Relaxed surfaces of Al3Ru2Ti2Rh2 (I4/mmm)

Miller indices refer to the conventional cell with roughly a = 3.0 Å, c = 26.8 Å. A slab's termination, or an adsorbate's site, needn't be the most stable one. Unless it was free, the lattice is the bulk crystal's, which may come from another functional.

A (001) slab (3 Al, 2 Rh, 2 Ru and 2 Ti atoms), relaxed in r2SCAN:
9
Lattice="3.0992 0 0 0 3.0992 0 0 0 26.291" pbc="T T F"
Al 0 0 7.394
Rh 1.55 1.55 8.591
Ti 0 0 10.266
Ru 1.55 1.55 11.642
Al 0 0 13.145
Ru 1.55 1.55 14.648
Ti 0 0 16.025
Rh 1.55 1.55 17.7
Al 0 0 18.897

A (001) slab with H2O added as an adsorbate (12 Al, 2 H, 1 O, 8 Rh, 8 Ru and 8 Ti atoms), relaxed in r2SCAN with the first 20 atoms held:
39
Lattice="6.1984 0 0 0 6.1984 0 0 0 26.291" pbc="T T F"
Al 0 0 6.144
Al 3.099 0 6.144
Al 0 3.099 6.144
Al 3.099 3.099 6.144
Rh 1.55 1.55 7.341
Rh 4.649 1.55 7.341
Rh 1.55 4.649 7.341
Rh 4.649 4.649 7.341
Ti 0 0 9.016
Ti 3.099 0 9.016
Ti 0 3.099 9.016
Ti 3.099 3.099 9.016
Ru 1.55 1.55 10.392
Ru 4.649 1.55 10.392
Ru 1.55 4.649 10.392
Ru 4.649 4.649 10.392
Al 0 0 11.895
Al 3.099 0 11.895
Al 0 3.099 11.895
Al 3.099 3.099 11.895
Ru 1.551 1.549 13.393
Ru 4.648 1.549 13.393
Ru 1.55 4.65 13.391
Ru 4.648 4.65 13.391
Ti 0 3.099 14.774
Ti 3.099 3.101 14.771
Ti 0 6.198 14.789
Ti 3.099 6.196 14.789
Rh 1.551 1.538 16.443
Rh 4.647 1.538 16.443
Rh 1.525 4.66 16.443
Rh 4.674 4.66 16.443
Al 0 3.077 17.638
Al 0 0.035 17.733
Al 3.099 3.116 17.669
Al 3.099 6.186 17.714
O 0 6.027 19.715
H 0.784 5.487 19.923
H 5.415 5.487 19.923

A (001) slab with NH3 added as an adsorbate (12 Al, 3 H, 1 N, 8 Rh, 8 Ru and 8 Ti atoms), relaxed in r2SCAN with the first 20 atoms held:
40
Lattice="6.1984 0 0 0 6.1984 0 0 0 26.291" pbc="T T F"
Al 0 0 6.144
Al 3.099 0 6.144
Al 0 3.099 6.144
Al 3.099 3.099 6.144
Rh 1.55 1.55 7.341
Rh 4.649 1.55 7.341
Rh 1.55 4.649 7.341
Rh 4.649 4.649 7.341
Ti 0 0 9.016
Ti 3.099 0 9.016
Ti 0 3.099 9.016
Ti 3.099 3.099 9.016
Ru 1.55 1.55 10.392
Ru 4.649 1.55 10.392
Ru 1.55 4.649 10.392
Ru 4.649 4.649 10.392
Al 0 0 11.895
Al 3.099 0 11.895
Al 0 3.099 11.895
Al 3.099 3.099 11.895
Ru 1.55 1.55 13.391
Ru 4.649 1.55 13.389
Ru 1.55 4.649 13.391
Ru 4.649 4.648 13.389
Ti 0 0 14.791
Ti 3.099 0 14.784
Ti 0.001 3.099 14.784
Ti 3.099 3.099 14.775
Rh 1.537 1.537 16.449
Rh 4.662 1.536 16.433
Rh 1.537 4.661 16.449
Rh 4.662 4.663 16.433
Al 3.108 0 17.682
Al 3.109 3.099 17.684
Al 6.193 3.099 17.683
Al 6.194 0 17.762
N 6.178 0 19.79
H 0.932 0 20.15
H 5.698 0.826 20.14
H 5.698 5.372 20.14
